Relaxed structures from a DFT study of interstitial H in amorphous In-Ga-Sn oxide (In:Ga:Sn = 4:1:1)

They can include metastable forms and reference structures, such as a clean host or a free molecule. Learned potentials proposed many of the starting structures, and made any amorphous part.

A periodic cell (Ga10HIn40O95Sn10, charge +1), relaxed in HSE06:
156
Lattice="12.4992 0 0 0 12.4992 0 0 0 12.4992" pbc="T T T"
O 7.472 4.831 0.063
In 5.976 10.022 0.08
Sn 3.833 0.192 0.294
O 12.156 7.33 0.334
O 7.767 10.869 0.593
In 10.147 7.805 0.734
O 2.774 11.046 0.757
In 3.817 6.699 0.919
O 10.337 11.296 1.005
In 7.322 1.332 1.14
O 4.846 4.805 1.063
In 12.302 10.867 1.194
O 1.485 3.373 1.357
O 2.327 8.348 1.376
O 5.511 0.125 1.453
O 11.257 2.119 1.576
O 7.002 7.139 1.639
In 3.861 3.089 1.717
Sn 0.691 1.465 1.805
In 10.536 4.218 1.779
O 9.565 6.086 1.802
O 2.789 1.162 1.987
O 8.717 3.101 1.975
In 7.092 4.537 2.034
In 0.683 7.33 2.212
O 5.256 9.782 2.174
O 9.188 8.825 2.303
Sn 8.842 10.88 2.297
O 5.969 2.811 2.539
O 12.015 9.183 2.465
In 3.103 9.978 2.527
O 8.384 0.368 2.624
O 12.226 5.16 2.649
O 2.169 5.789 2.648
O 0.431 12.117 2.696
Ga 5.968 8.191 2.795
O 4.501 7.126 2.91
Ga 8.547 7.076 3.074
Ga 1.293 4.116 3.2
In 9.582 1.852 3.446
In 5.618 11.774 3.389
O 0.851 2.266 3.741
O 3.199 3.5 3.689
O 7.359 10.69 3.743
O 3.525 11.717 3.734
O 7.769 5.399 3.861
O 10.148 10.854 3.966
In 3.671 5.595 4.069
O 10.013 7.186 4.247
O 7.082 7.872 4.225
Sn 10.975 8.943 4.22
In 2.793 1.278 4.258
O 10.537 3.727 4.305
O 0.122 7.493 4.312
O 2.421 9.346 4.319
In 11.552 5.719 4.589
In 12.134 11.847 4.613
O 5.374 0.916 4.659
O 10.94 0.985 4.728
In 6.044 2.86 4.683
O 8.113 2.61 5.016
O 5.394 4.867 4.983
Ga 6.473 6.377 5.186
O 0.719 4.521 5.261
In 8.95 4.573 5.47
In 8.426 10.822 5.503
In 11.934 2.623 5.605
O 12.228 9.935 5.636
O 1.457 12.439 5.585
In 1.581 8.072 5.657
In 2.862 10.889 5.666
O 2.832 6.311 5.847
O 9.709 9.205 5.941
O 4.996 10.997 5.886
O 3.434 1.607 6.3
O 5.288 7.411 6.33
O 10.581 5.538 6.403
O 7.771 6.12 6.515
O 7.493 12.407 6.511
Sn 5.166 0.391 6.673
Ga 1.354 5.289 6.878
In 8.368 1.733 6.979
O 5.945 2.267 6.977
O 2.853 9.196 7
In 8.423 7.982 7.077
In 5.24 9.325 7.073
O 7.338 9.769 7.129
O 0.666 2.186 7.164
O 10.445 1.928 7.255
Ga 4.172 6.249 7.304
O 0.702 7.1 7.327
Ga 1.903 0.799 7.422
O 8.436 3.782 7.457
In 11.14 9.819 7.572
O 10.073 11.576 7.71
O 3.283 11.989 7.75
O 2.896 4.818 7.887
O 5.495 5.032 7.872
In 4.314 3.204 7.964
H 9.253 3.942 7.968
O 0.2 4.668 8.226
In 11.233 6.253 8.231
O 9.982 8.18 8.431
Sn 7.369 5.291 8.538
In 7.696 11.536 8.504
O 0.494 12.288 8.479
Sn 11.118 0.617 8.611
O 5.692 12.369 8.624
O 2.571 2.115 8.802
In 1.943 8.676 8.777
Ga 0.711 3.043 8.904
O 7.183 7.323 8.939
O 8.411 1.013 9.037
O 3.693 7.118 8.954
O 9.327 5.484 9.055
O 12.431 9.325 9.115
O 5.021 9.692 9.095
Sn 4.105 11.489 9.591
O 12.016 2.001 9.844
O 7.073 3.809 9.864
In 2.924 5.426 10.039
O 2.472 10.394 10.048
O 4.221 3.691 10.118
O 8.328 10.454 10.065
In 5.36 7.924 10.176
In 8.725 8.388 10.205
O 11.566 6.524 10.261
O 11.028 12.23 10.507
Sn 8.056 2.174 10.602
O 1.562 3.698 10.611
In 0.778 11.875 10.563
Ga 2.946 2.333 10.662
O 1.612 7.842 10.658
O 2.802 0.385 10.839
O 9.738 3.104 10.9
Sn 12.166 8.316 10.945
In 10.024 5.155 10.992
O 5.598 6.176 11.248
O 6.975 8.483 11.52
O 10.352 9.114 11.5
O 4.949 11.493 11.466
In 5.71 4.086 11.581
In 9.407 11.29 11.622
O 8.964 6.837 11.66
In 11.018 1.668 11.847
O 6.557 2.146 11.9
In 2.495 9.338 11.947
O 0.447 10.124 11.871
O 8.909 0.862 12.001
O 2.571 5.759 12.05
O 4.396 8.499 12.109
O 3.876 2.172 12.31
Ga 7.161 6.678 12.301
O 11.393 4.387 12.377
In 0.859 4.725 12.374
O 0.312 0.547 12.491

A periodic cell (Ga10HIn40O95Sn10, charge +1), relaxed in r2SCAN:
156
Lattice="12.4992 0 0 0 12.4992 0 0 0 12.4992" pbc="T T T"
O 0.192 0.551 0.038
In 0.715 4.948 0.022
In 5.932 10.082 0.058
Sn 3.772 0.198 0.268
O 12.234 7.174 0.323
O 7.796 10.761 0.58
In 3.893 6.708 0.785
O 2.775 11.028 0.776
In 10.251 7.866 0.855
O 10.325 11.418 1.025
O 4.902 4.819 1.068
In 7.179 1.38 1.178
In 12.288 10.899 1.222
O 1.445 3.387 1.316
O 2.359 8.324 1.342
O 5.474 0.048 1.425
O 11.188 2.096 1.706
In 3.829 3.122 1.662
O 7.006 7.118 1.655
Sn 0.68 1.465 1.805
O 9.572 6.111 1.823
O 2.779 1.177 1.948
O 8.673 3.113 1.881
In 10.505 4.233 1.872
In 7.083 4.585 1.958
In 0.748 7.333 2.238
O 5.263 9.785 2.184
O 11.894 9.083 2.334
Sn 8.81 10.899 2.312
O 9.202 8.828 2.432
O 5.957 2.818 2.479
In 3.1 9.944 2.544
O 8.302 0.37 2.593
O 12.262 5.179 2.591
O 2.19 5.771 2.634
O 0.484 12.096 2.721
Ga 5.964 8.191 2.806
O 4.484 7.139 2.855
Ga 8.533 7.046 3.128
Ga 1.323 4.1 3.168
In 9.524 1.846 3.401
In 5.603 11.727 3.416
O 0.859 2.239 3.722
O 3.212 3.514 3.664
O 3.471 11.709 3.733
O 7.372 10.678 3.785
O 7.746 5.367 3.857
O 10.157 10.89 3.941
In 3.67 5.65 4.078
In 2.799 1.25 4.199
O 10.538 3.775 4.219
O 7.074 7.869 4.234
Sn 10.916 8.924 4.182
O 9.999 7.113 4.317
O 0.115 7.489 4.291
O 2.412 9.303 4.339
O 5.398 0.939 4.586
O 10.928 1.004 4.646
In 6.062 2.899 4.65
In 11.586 5.705 4.59
In 12.115 11.861 4.624
O 8.136 2.578 4.899
O 5.363 4.889 5.03
O 0.737 4.407 5.139
Ga 6.49 6.372 5.212
In 8.998 4.579 5.501
O 12.256 9.942 5.502
In 8.523 10.888 5.519
In 11.944 2.583 5.557
O 1.358 0.029 5.656
In 1.504 8.065 5.719
In 2.773 10.928 5.68
O 4.974 11.021 5.824
O 2.662 6.231 5.913
O 9.733 9.197 5.928
O 3.428 1.522 6.187
O 5.205 7.391 6.263
O 10.776 5.371 6.471
O 7.864 6.222 6.474
O 7.549 12.453 6.504
Sn 5.162 0.421 6.603
Ga 1.635 4.656 6.737
In 8.369 1.836 6.931
O 6.005 2.26 6.896
O 2.865 9.19 6.985
In 5.175 9.328 7.016
O 10.54 1.896 7.107
In 8.406 8.076 7.121
O 7.295 9.822 7.093
O 0.97 2.673 7.216
O 8.302 3.822 7.286
Ga 4.17 6.198 7.298
O 0.262 7.885 7.442
Ga 2.068 0.981 7.486
In 11.315 9.664 7.522
O 10.205 11.479 7.589
O 3.204 11.908 7.711
O 3.155 4.597 7.775
O 5.623 5.18 7.942
In 11.255 6.337 8.241
In 4.788 3.264 8.286
O 0.598 5.097 8.304
Sn 7.547 5.24 8.449
O 10.006 8.207 8.474
In 7.644 11.53 8.462
O 0.531 0.274 8.578
Sn 10.979 0.582 8.56
O 5.693 12.426 8.579
O 3.26 1.852 8.819
In 1.868 8.783 8.759
Ga 0.478 3.33 8.923
O 3.611 7.093 8.903
O 8.588 0.981 8.994
O 7.237 7.327 8.958
O 5.03 9.722 9.059
O 9.382 5.506 9.178
O 12.405 9.764 9.371
Sn 4.081 11.552 9.542
O 11.558 2.396 9.591
O 6.927 3.65 9.7
H 10.723 2.866 9.946
In 2.661 5.457 9.931
O 2.482 10.41 10.044
O 8.38 10.484 10.011
In 5.354 7.912 10.108
O 4.124 3.896 10.246
In 8.737 8.409 10.224
O 11.556 6.545 10.31
O 1.478 3.563 10.477
In 0.709 11.764 10.488
O 11.017 12.373 10.513
Sn 7.985 2.112 10.558
Ga 2.955 2.319 10.609
O 1.589 7.84 10.604
O 2.637 0.371 10.915
O 9.666 3.073 10.936
Sn 12.159 8.357 10.967
In 9.904 5.198 11.155
O 5.528 6.28 11.4
O 4.944 11.576 11.406
O 6.959 8.541 11.48
In 5.705 4.163 11.562
O 10.376 9.174 11.601
In 9.396 11.252 11.63
O 9.003 6.966 11.765
O 6.513 2.195 11.887
In 2.495 9.357 11.939
O 8.784 0.808 12.002
O 2.52 5.709 12.018
O 0.462 10.094 11.958
In 10.811 1.565 12.138
O 4.399 8.571 12.057
O 3.881 2.178 12.262
Ga 7.175 6.781 12.309
O 11.32 4.28 12.399
O 7.551 4.895 12.434

A periodic cell (Ga10HIn40O95Sn10, charge +1), relaxed in HSE06:
156
Lattice="12.4992 0 0 0 12.4992 0 0 0 12.4992" pbc="T T T"
O 7.486 4.892 0.031
In 5.935 10.062 0.03
O 0.196 0.557 0.072
Sn 3.764 0.198 0.245
In 0.696 5.123 0.302
O 12.24 7.272 0.396
O 7.784 10.758 0.563
In 3.912 6.708 0.749
In 10.21 7.82 0.815
O 2.783 11.045 0.785
O 10.321 11.434 0.991
O 4.854 4.794 1.084
In 7.168 1.39 1.178
In 12.286 10.95 1.221
O 5.463 0.07 1.398
O 1.454 3.406 1.354
O 2.389 8.361 1.351
O 11.186 2.127 1.686
In 3.791 3.109 1.669
O 7.023 7.182 1.657
Sn 0.672 1.503 1.808
In 10.458 4.23 1.829
O 9.554 6.115 1.83
O 8.652 3.106 1.912
O 2.765 1.183 1.961
In 7.046 4.561 2.016
O 5.242 9.788 2.164
In 0.779 7.492 2.314
Sn 8.816 10.902 2.279
O 9.238 8.849 2.373
O 11.973 9.21 2.437
O 5.934 2.804 2.506
O 8.317 0.373 2.557
O 12.231 5.147 2.56
In 3.104 9.973 2.555
O 2.114 5.826 2.668
O 0.469 12.144 2.722
O 4.489 7.112 2.821
Ga 5.943 8.201 2.799
Ga 8.518 7.075 3.112
Ga 1.306 4.111 3.209
In 9.502 1.85 3.416
In 5.601 11.744 3.355
O 0.849 2.24 3.735
O 3.178 3.546 3.665
O 7.348 10.67 3.717
O 3.497 11.709 3.746
O 7.748 5.389 3.858
O 10.108 10.898 3.936
In 3.664 5.646 4.049
In 2.723 1.199 4.197
O 10.521 3.78 4.238
O 7.042 7.873 4.232
Sn 10.91 8.966 4.198
O 9.997 7.173 4.273
O 0.096 7.502 4.328
O 2.382 9.312 4.339
In 11.546 5.723 4.541
O 5.544 0.877 4.61
O 10.935 1.014 4.616
In 12.103 11.867 4.606
In 6.059 2.87 4.669
O 8.132 2.586 4.91
O 5.366 4.878 4.99
O 0.692 4.422 5.13
Ga 6.478 6.367 5.213
In 11.931 2.584 5.542
In 8.988 4.588 5.507
O 12.201 9.983 5.527
In 8.433 10.834 5.465
O 1.364 12.491 5.63
In 1.514 8.047 5.733
In 2.788 10.908 5.7
O 4.965 10.976 5.847
O 2.663 6.219 5.897
O 9.704 9.222 5.931
O 3.47 1.421 6.138
O 5.193 7.364 6.292
O 10.726 5.476 6.421
O 7.846 6.227 6.477
O 7.603 12.432 6.504
Sn 5.218 0.374 6.58
Ga 1.63 4.673 6.704
In 8.388 1.834 6.931
O 6.006 2.227 6.904
O 2.855 9.155 6.999
In 5.181 9.299 7.031
O 10.546 1.858 7.086
In 8.414 8.063 7.116
O 7.289 9.795 7.096
O 0.996 2.632 7.164
O 8.294 3.817 7.277
Ga 4.172 6.163 7.324
O 0.264 7.915 7.447
Ga 2.098 0.953 7.474
In 11.294 9.686 7.537
O 3.148 4.565 7.743
O 10.181 11.478 7.707
O 3.169 11.857 7.728
O 5.639 5.137 7.939
In 4.769 3.246 8.246
O 0.543 5.067 8.222
In 11.275 6.368 8.205
In 7.737 11.532 8.443
Sn 7.567 5.232 8.454
O 9.989 8.222 8.467
O 5.715 12.316 8.524
O 0.533 0.275 8.574
Sn 10.998 0.595 8.573
O 3.325 1.792 8.791
In 1.859 8.783 8.776
Ga 0.501 3.312 8.858
O 3.6 7.01 8.949
O 8.576 1.023 9.006
O 7.243 7.282 8.977
O 9.436 5.486 9.125
O 4.984 9.644 9.063
O 12.403 9.781 9.372
O 11.571 2.407 9.532
Sn 4.103 11.498 9.512
O 7.032 3.726 9.778
H 10.783 2.85 9.987
In 2.696 5.375 9.991
O 2.485 10.415 10.048
O 8.353 10.461 10.02
In 5.346 7.868 10.125
O 4.183 3.849 10.234
In 8.727 8.387 10.22
O 11.57 6.629 10.277
O 1.554 3.524 10.35
In 0.725 11.766 10.467
O 11.03 12.389 10.525
Sn 8.047 2.157 10.583
Ga 2.98 2.277 10.575
O 1.581 7.901 10.639
O 2.621 0.371 10.921
O 9.751 3.063 11.005
Sn 12.162 8.413 10.976
In 10.03 5.222 11.066
O 4.925 11.554 11.387
O 5.495 6.27 11.451
O 6.957 8.504 11.477
In 5.715 4.149 11.591
O 10.355 9.153 11.598
In 9.378 11.239 11.612
O 8.994 6.905 11.726
O 6.552 2.2 11.882
In 2.499 9.386 11.948
O 8.783 0.794 11.987
O 2.479 5.72 12.046
O 4.394 8.578 12.045
O 0.457 10.136 11.964
In 10.798 1.476 12.18
O 3.875 2.162 12.262
Ga 7.177 6.756 12.332
O 11.354 4.424 12.42

A periodic cell (Ga10HIn40O95Sn10, charge +1), relaxed in r2SCAN:
156
Lattice="12.4992 0 0 0 12.4992 0 0 0 12.4992" pbc="T T T"
O 7.446 4.896 0.033
In 5.972 10.079 0.048
In 0.739 5.087 0.224
Sn 3.774 0.195 0.272
O 12.247 7.215 0.374
O 7.813 10.786 0.587
In 3.934 6.725 0.735
In 10.223 7.832 0.82
O 2.739 11.051 0.785
O 10.343 11.354 1.031
In 7.222 1.363 1.144
O 4.852 4.808 1.12
In 12.323 10.95 1.189
O 2.405 8.335 1.309
O 5.48 0.057 1.426
O 1.476 3.41 1.353
O 11.143 2.117 1.688
In 3.8 3.1 1.683
In 10.458 4.203 1.725
O 7.057 7.186 1.672
Sn 0.631 1.528 1.774
O 9.599 6.107 1.839
O 8.616 3.13 1.9
O 2.743 1.178 1.974
In 6.999 4.56 2.021
O 5.274 9.793 2.179
In 0.788 7.468 2.285
Sn 8.843 10.9 2.31
O 11.996 9.197 2.414
O 5.917 2.773 2.503
O 12.22 5.11 2.545
O 9.286 8.823 2.459
In 3.132 9.935 2.529
O 8.329 0.374 2.601
O 2.124 5.823 2.666
O 0.43 12.178 2.7
O 4.496 7.137 2.832
Ga 5.971 8.204 2.821
Ga 8.525 7.03 3.128
Ga 1.315 4.117 3.195
In 9.506 1.894 3.373
In 5.615 11.734 3.406
O 0.8 2.251 3.748
O 3.173 3.537 3.68
O 3.48 11.684 3.723
O 7.378 10.657 3.752
O 7.747 5.36 3.869
O 10.165 10.906 3.969
In 3.661 5.662 4.065
In 2.746 1.215 4.187
Sn 10.892 8.913 4.177
O 10.541 3.696 4.25
O 9.963 7.1 4.348
O 0.072 7.474 4.299
O 7.072 7.866 4.253
O 2.364 9.275 4.297
In 11.538 5.687 4.508
O 5.406 0.902 4.626
In 12.169 11.769 4.582
O 10.889 0.932 4.746
In 6.029 2.87 4.662
O 8.119 2.563 4.918
O 5.36 4.881 5.004
O 0.752 4.469 5.138
Ga 6.487 6.361 5.224
In 12.022 2.694 5.542
In 8.999 4.554 5.518
O 12.253 9.903 5.532
In 8.475 10.847 5.508
O 1.368 12.483 5.597
H 10.524 1.002 5.717
In 1.486 8.043 5.716
In 2.791 10.886 5.657
O 4.989 10.985 5.81
O 2.668 6.229 5.925
O 9.726 9.197 5.927
O 3.391 1.53 6.159
O 5.204 7.379 6.273
O 10.812 5.321 6.43
O 7.867 6.208 6.481
O 7.571 12.428 6.512
Sn 5.104 0.388 6.63
Ga 1.623 4.653 6.775
O 5.978 2.231 6.913
In 8.246 1.845 6.981
O 10.511 1.778 6.96
O 2.863 9.174 6.968
In 5.189 9.313 7.027
In 8.418 8.058 7.126
O 7.304 9.802 7.109
O 0.942 2.679 7.218
O 8.318 3.817 7.315
Ga 4.157 6.192 7.309
O 0.274 7.862 7.448
Ga 2.078 0.993 7.494
In 11.309 9.692 7.535
O 10.205 11.508 7.624
O 3.266 11.92 7.673
O 3.151 4.586 7.792
O 5.627 5.176 7.919
In 11.283 6.353 8.185
In 4.804 3.274 8.318
O 0.568 5.056 8.332
O 0.554 0.238 8.505
Sn 7.546 5.247 8.46
O 10.013 8.228 8.472
In 7.708 11.526 8.469
Sn 10.983 0.628 8.593
O 5.728 12.391 8.58
O 3.311 1.818 8.807
In 1.893 8.742 8.757
O 3.587 7.066 8.921
O 8.61 1.02 9.003
Ga 0.368 3.273 8.974
O 7.228 7.315 8.974
O 9.412 5.56 9.092
O 5.025 9.697 9.066
O 12.429 9.755 9.355
Sn 4.108 11.549 9.544
O 11.486 2.327 9.648
O 6.914 3.674 9.71
In 2.604 5.398 9.936
O 2.497 10.406 10.002
O 8.381 10.481 10.046
In 5.352 7.894 10.121
In 8.747 8.398 10.234
O 4.123 3.882 10.264
O 11.598 6.585 10.272
O 1.492 3.507 10.433
In 0.727 11.75 10.425
O 11.069 12.303 10.494
Sn 8.005 2.151 10.584
Ga 2.949 2.293 10.594
O 1.599 7.862 10.634
O 2.657 0.344 10.887
In 10.058 5.201 11.017
Sn 12.174 8.386 10.964
O 9.502 3.222 11.198
O 4.944 11.562 11.419
O 5.485 6.288 11.455
O 6.987 8.506 11.498
In 5.677 4.149 11.604
O 10.378 9.148 11.602
In 9.438 11.3 11.631
O 9.02 6.884 11.733
In 10.95 1.772 11.845
O 6.49 2.163 11.876
In 2.516 9.392 11.919
O 0.475 10.119 11.938
O 8.859 0.832 11.961
O 2.526 5.712 12.021
O 4.421 8.615 12.039
O 3.849 2.164 12.271
O 11.44 4.27 12.327
Ga 7.191 6.754 12.332
O 0.204 0.643 12.492

A periodic cell (Ga10HIn40O95Sn10, charge +1), relaxed in HSE06:
156
Lattice="12.4992 0 0 0 12.4992 0 0 0 12.4992" pbc="T T T"
O 0.23 0.655 0.002
In 5.987 10.052 0.035
O 7.419 4.901 0.109
Sn 3.797 0.189 0.252
In 0.74 5.22 0.436
O 12.251 7.324 0.468
O 7.81 10.788 0.582
In 3.943 6.713 0.7
In 10.185 7.784 0.78
O 2.767 11.069 0.781
O 10.344 11.35 1.001
In 7.236 1.364 1.148
O 4.823 4.776 1.101
In 12.325 11.011 1.174
O 2.447 8.376 1.311
O 5.486 0.08 1.419
O 1.48 3.428 1.374
O 11.144 2.136 1.635
In 10.414 4.187 1.631
In 3.771 3.092 1.693
O 7.089 7.263 1.658
Sn 0.625 1.574 1.763
O 9.585 6.093 1.832
O 8.601 3.116 1.923
O 2.737 1.19 1.993
In 6.97 4.524 2.066
O 5.268 9.79 2.166
Sn 8.859 10.902 2.289
In 0.832 7.652 2.355
O 9.352 8.839 2.42
O 5.888 2.766 2.542
In 3.15 9.965 2.529
O 8.365 0.381 2.576
O 12.158 5.01 2.566
O 12.107 9.375 2.553
O 2.026 5.881 2.658
O 0.419 12.237 2.684
O 4.509 7.087 2.786
Ga 5.953 8.2 2.806
Ga 8.512 7.034 3.109
Ga 1.283 4.118 3.23
In 9.489 1.913 3.405
In 5.624 11.753 3.376
O 3.131 3.604 3.666
O 7.372 10.662 3.705
O 3.508 11.672 3.731
O 0.785 2.249 3.758
O 7.74 5.369 3.864
In 3.626 5.67 4.037
O 10.13 10.906 3.969
In 2.652 1.142 4.171
O 7.039 7.857 4.243
Sn 10.874 8.932 4.182
O 10.516 3.661 4.323
O 9.95 7.132 4.308
O 0.039 7.477 4.311
O 2.363 9.249 4.28
In 11.497 5.687 4.471
In 12.158 11.73 4.533
O 5.517 0.846 4.675
O 10.894 0.909 4.738
In 6.008 2.845 4.692
O 8.095 2.57 4.934
O 5.342 4.877 4.976
O 0.706 4.472 5.151
Ga 6.463 6.354 5.222
In 12.01 2.676 5.547
In 8.979 4.562 5.533
In 8.417 10.814 5.474
O 12.211 9.907 5.553
O 1.361 12.409 5.551
H 10.528 0.955 5.686
In 1.466 8.038 5.721
In 2.798 10.853 5.662
O 4.972 10.953 5.835
O 2.653 6.226 5.911
O 9.698 9.211 5.919
O 3.386 1.463 6.099
O 5.187 7.367 6.293
O 10.75 5.429 6.393
O 7.838 6.213 6.482
O 7.648 12.41 6.528
Sn 5.092 0.357 6.635
Ga 1.602 4.667 6.767
O 5.956 2.198 6.934
In 8.259 1.842 6.987
O 10.52 1.761 6.97
O 2.837 9.156 6.974
In 5.196 9.296 7.038
In 8.42 8.05 7.11
O 7.298 9.782 7.109
O 0.952 2.647 7.195
O 8.279 3.815 7.308
Ga 4.144 6.18 7.324
Ga 2.102 0.991 7.495
O 0.28 7.869 7.46
In 11.298 9.699 7.545
O 10.218 11.503 7.706
O 3.269 11.913 7.68
O 3.131 4.585 7.785
O 5.627 5.163 7.932
In 11.285 6.372 8.168
In 4.789 3.282 8.291
O 0.502 5.02 8.285
O 0.571 0.246 8.507
Sn 7.556 5.251 8.467
O 9.994 8.238 8.455
In 7.761 11.531 8.46
O 5.74 12.314 8.549
Sn 11.008 0.63 8.599
O 3.349 1.808 8.771
In 1.887 8.721 8.771
Ga 0.374 3.251 8.945
O 8.593 1.057 9.02
O 3.57 7.019 8.956
O 7.239 7.289 8.984
O 9.444 5.53 9.064
O 4.996 9.644 9.065
O 12.432 9.764 9.355
Sn 4.126 11.51 9.536
O 11.493 2.319 9.646
O 6.996 3.737 9.775
In 2.642 5.34 9.986
O 2.507 10.396 9.995
O 8.38 10.472 10.044
In 5.357 7.868 10.128
In 8.748 8.39 10.223
O 1.549 3.47 10.347
O 4.171 3.846 10.265
O 11.59 6.665 10.252
In 0.749 11.729 10.392
O 11.092 12.304 10.501
Sn 8.063 2.195 10.607
Ga 2.979 2.257 10.566
O 1.589 7.91 10.667
O 2.695 0.324 10.853
In 10.127 5.211 10.967
Sn 12.177 8.432 10.977
O 9.566 3.233 11.278
O 4.952 11.533 11.414
O 5.49 6.279 11.47
O 6.992 8.489 11.485
In 5.702 4.142 11.622
O 10.365 9.134 11.597
In 9.428 11.293 11.617
O 9.009 6.849 11.697
In 10.963 1.702 11.84
O 8.884 0.827 11.939
O 6.54 2.175 11.885
In 2.53 9.412 11.921
O 0.484 10.156 11.943
O 2.489 5.728 12.038
O 4.425 8.606 12.025
O 3.84 2.139 12.274
O 11.488 4.428 12.333
Ga 7.198 6.744 12.343

A periodic cell (Ga10HIn40O95Sn10, charge -1), relaxed in r2SCAN:
156
Lattice="12.4992 0 0 0 12.4992 0 0 0 12.4992" pbc="T T T"
O 0.163 0.559 0.026
O 7.419 4.997 0.142
In 5.946 10.104 0.072
Sn 3.761 0.197 0.306
O 12.197 7.19 0.287
O 7.799 10.802 0.55
In 3.906 6.715 0.807
In 10.234 7.873 0.817
O 2.722 11.034 0.797
O 10.344 11.266 1.003
In 7.289 1.34 1.142
O 4.82 4.798 1.195
O 2.369 8.287 1.327
In 12.323 10.911 1.276
O 5.481 0.062 1.428
O 1.456 3.323 1.356
O 11.153 2.128 1.657
O 7.088 7.337 1.705
Sn 0.59 1.433 1.836
In 3.841 3.044 1.757
In 10.479 4.228 1.78
O 8.644 3.114 1.932
O 9.633 6.141 1.858
O 2.736 1.135 1.996
In 7.011 4.502 2.081
In 0.725 7.261 2.171
O 5.206 9.805 2.185
O 11.96 9.068 2.324
Sn 8.83 10.891 2.275
O 9.276 8.836 2.455
In 3.068 9.914 2.546
O 8.312 0.342 2.633
O 5.922 2.754 2.585
O 12.25 5.126 2.571
O 2.188 5.754 2.637
O 0.361 12.125 2.831
O 4.538 7.138 2.868
Ga 5.975 8.269 2.878
Ga 8.537 7.058 3.131
Ga 1.31 4.086 3.183
In 9.551 1.85 3.372
In 5.562 11.738 3.395
O 0.804 2.252 3.746
O 3.158 3.501 3.719
O 7.308 10.604 3.676
O 3.432 11.683 3.736
O 7.761 5.388 3.875
O 10.118 10.891 3.958
In 3.668 5.644 4.072
Sn 10.929 8.928 4.121
In 2.695 1.205 4.233
O 10.5 3.793 4.216
O 0.136 7.407 4.226
O 7.086 7.885 4.301
O 9.976 7.154 4.37
O 2.572 9.198 4.37
O 5.372 0.889 4.626
In 11.538 5.689 4.552
O 10.882 1.041 4.675
In 6.04 2.844 4.744
O 8.139 2.537 4.925
In 11.982 11.85 4.92
O 5.378 4.87 4.966
O 0.708 4.408 5.194
Ga 6.482 6.355 5.215
O 12.348 9.793 5.38
In 8.396 10.815 5.422
In 11.93 2.63 5.547
In 8.979 4.516 5.556
O 1.375 -0.001 5.667
In 1.494 8.015 5.668
In 2.76 10.895 5.667
O 4.962 10.985 5.832
O 2.659 6.181 5.93
O 9.749 9.269 5.948
O 3.404 1.568 6.189
O 5.162 7.367 6.223
O 10.747 5.378 6.449
O 7.859 6.185 6.482
O 7.503 12.376 6.473
Sn 5.111 0.404 6.629
Ga 1.599 4.575 6.822
In 8.47 1.738 6.902
O 5.984 2.229 6.927
O 2.839 9.184 6.997
In 5.111 9.274 7.005
O 7.253 9.717 7.02
O 10.652 2.043 7.144
In 8.47 8.035 7.066
O 11.126 11.643 7.07
O 0.992 2.684 7.311
O 8.248 3.732 7.347
Ga 4.134 6.183 7.286
O 0.288 7.823 7.411
In 11.412 9.62 7.464
Ga 2.145 1.043 7.55
O 3.285 11.939 7.695
O 5.621 5.17 7.79
O 3.123 4.612 7.872
In 11.269 6.332 8.206
In 4.864 3.308 8.386
O 0.544 5.04 8.38
Sn 7.52 5.26 8.448
O 10.03 8.235 8.439
O 9.101 0.313 8.511
Sn 11.231 0.605 8.49
In 7.41 11.314 8.454
O 5.692 12.464 8.612
O 0.763 0.347 8.693
In 1.863 8.775 8.766
O 3.397 1.837 8.886
O 3.658 7.121 8.904
Ga 0.342 3.27 9.042
O 7.205 7.334 8.954
O 5.135 9.79 9.05
O 9.378 5.585 9.09
H 8.758 0.802 9.302
O 12.435 9.682 9.355
Sn 4.072 11.598 9.576
O 11.52 2.278 9.768
O 6.787 3.937 9.819
In 2.631 5.491 9.932
O 2.5 10.41 10.04
O 8.422 10.441 9.96
In 5.364 7.943 10.14
In 8.753 8.367 10.21
O 4.09 3.946 10.32
O 11.557 6.549 10.272
O 11.108 12.214 10.391
Sn 7.81 2.184 10.538
O 1.465 3.543 10.542
Ga 2.976 2.34 10.646
O 1.609 7.813 10.6
In 0.732 11.807 10.591
O 2.669 0.367 10.943
In 9.97 5.182 11.038
Sn 12.165 8.342 10.968
O 9.355 3.239 11.23
O 4.953 11.605 11.427
O 6.983 8.543 11.49
O 5.428 6.371 11.558
O 10.362 9.146 11.553
In 9.465 11.298 11.574
In 5.639 4.252 11.692
O 8.996 6.903 11.747
In 10.849 1.807 11.873
In 2.482 9.358 11.941
O 8.899 0.804 12.035
O 6.494 2.333 12.048
O 2.52 5.731 12.027
O 4.407 8.678 12.032
O 0.461 10.08 11.977
O 3.841 2.176 12.318
O 11.388 4.232 12.324
Ga 7.176 6.832 12.4
In 0.813 4.762 12.466
